Relaxed structures: Cr7Ge

In Cr7Ge, every Ge atom was replaced by Si or Sn. Each began in the structure of Cr7Ge, and the atoms and the lattice relaxed within its symmetry.

Cr7Ge (Pm-3), relaxed in LDA (our DFT code):
{"group": "Pm-3", "cell": {"a": 4.473}, "sites": [["Cr", "1a", 0, 0, 0], ["Cr", "6f", 0, 0.5, 0.2473], ["Ge", "1b", 0.5, 0.5, 0.5]]}

Cr7Ge (Pm-3), relaxed in TM (VASP):
{"group": "Pm-3", "cell": {"a": 4.517}, "sites": [["Cr", "1a", 0, 0, 0], ["Cr", "6f", 0, 0.5, 0.2451], ["Ge", "1b", 0.5, 0.5, 0.5]]}

Cr7Si (Pm-3), relaxed in PBEsol (VASP):
{"group": "Pm-3", "cell": {"a": 4.48}, "sites": [["Cr", "1a", 0, 0, 0], ["Cr", "6f", 0, 0.5, 0.2515], ["Si", "1b", 0.5, 0.5, 0.5]]}

Cr7Si (Pm-3), relaxed in LDA (our DFT code):
{"group": "Pm-3", "cell": {"a": 4.442}, "sites": [["Cr", "1a", 0, 0, 0], ["Cr", "6f", 0, 0.5, 0.2518], ["Si", "1b", 0.5, 0.5, 0.5]]}

Cr7Si (Pm-3), relaxed in HSE06 (our DFT code):
{"group": "Pm-3", "cell": {"a": 4.468}, "sites": [["Cr", "1a", 0, 0, 0], ["Cr", "6f", 0, 0.5, 0.2513], ["Si", "1b", 0.5, 0.5, 0.5]]}

Cr7Sn (Pm-3), relaxed in PBEsol (VASP):
{"group": "Pm-3", "cell": {"a": 4.628}, "sites": [["Cr", "1a", 0, 0, 0], ["Cr", "6f", 0, 0.5, 0.2273], ["Sn", "1b", 0.5, 0.5, 0.5]]}

Cr7Sn (Pm-3), relaxed in LDA (our DFT code):
{"group": "Pm-3", "cell": {"a": 4.592}, "sites": [["Cr", "1a", 0, 0, 0], ["Cr", "6f", 0, 0.5, 0.2221], ["Sn", "1b", 0.5, 0.5, 0.5]]}

Cr7Sn (Pm-3), relaxed in r2SCAN+rVV10 (VASP):
{"group": "Pm-3", "cell": {"a": 4.643}, "sites": [["Cr", "1a", 0, 0, 0], ["Cr", "6f", 0, 0.5, 0.2173], ["Sn", "1b", 0.5, 0.5, 0.5]]}

Cr7Sn (Pm-3), relaxed in TM (VASP):
{"group": "Pm-3", "cell": {"a": 4.64}, "sites": [["Cr", "1a", 0, 0, 0], ["Cr", "6f", 0, 0.5, 0.221], ["Sn", "1b", 0.5, 0.5, 0.5]]}

Cr7Sn (Pm-3), relaxed in HSE06 (our DFT code):
{"group": "Pm-3", "cell": {"a": 4.635}, "sites": [["Cr", "1a", 0, 0, 0], ["Cr", "6f", 0, 0.5, 0.2164], ["Sn", "1b", 0.5, 0.5, 0.5]]}

Cr7Sn (Pm-3), held on the lattice of Cr7Ge, relaxed in r2SCAN (VASP):
{"group": "Pm-3", "cell": {"a": 4.523}, "sites": [["Cr", "1a", 0, 0, 0], ["Cr", "6f", 0, 0.5, 0.2239], ["Sn", "1b", 0.5, 0.5, 0.5]]}

Cr7Sn (Pm-3), held on the lattice of Cr7Ge, relaxed in PBEsol (VASP):
{"group": "Pm-3", "cell": {"a": 4.512}, "sites": [["Cr", "1a", 0, 0, 0], ["Cr", "6f", 0, 0.5, 0.2328], ["Sn", "1b", 0.5, 0.5, 0.5]]}

Cr7Sn (Pm-3), held on the lattice of Cr7Ge, relaxed in LDA (our DFT code):
{"group": "Pm-3", "cell": {"a": 4.473}, "sites": [["Cr", "1a", 0, 0, 0], ["Cr", "6f", 0, 0.5, 0.2304], ["Sn", "1b", 0.5, 0.5, 0.5]]}

Cr7Sn (Pm-3), held on the lattice of Cr7Ge, relaxed in HSE06 (our DFT code):
{"group": "Pm-3", "cell": {"a": 4.505}, "sites": [["Cr", "1a", 0, 0, 0], ["Cr", "6f", 0, 0.5, 0.2277], ["Sn", "1b", 0.5, 0.5, 0.5]]}
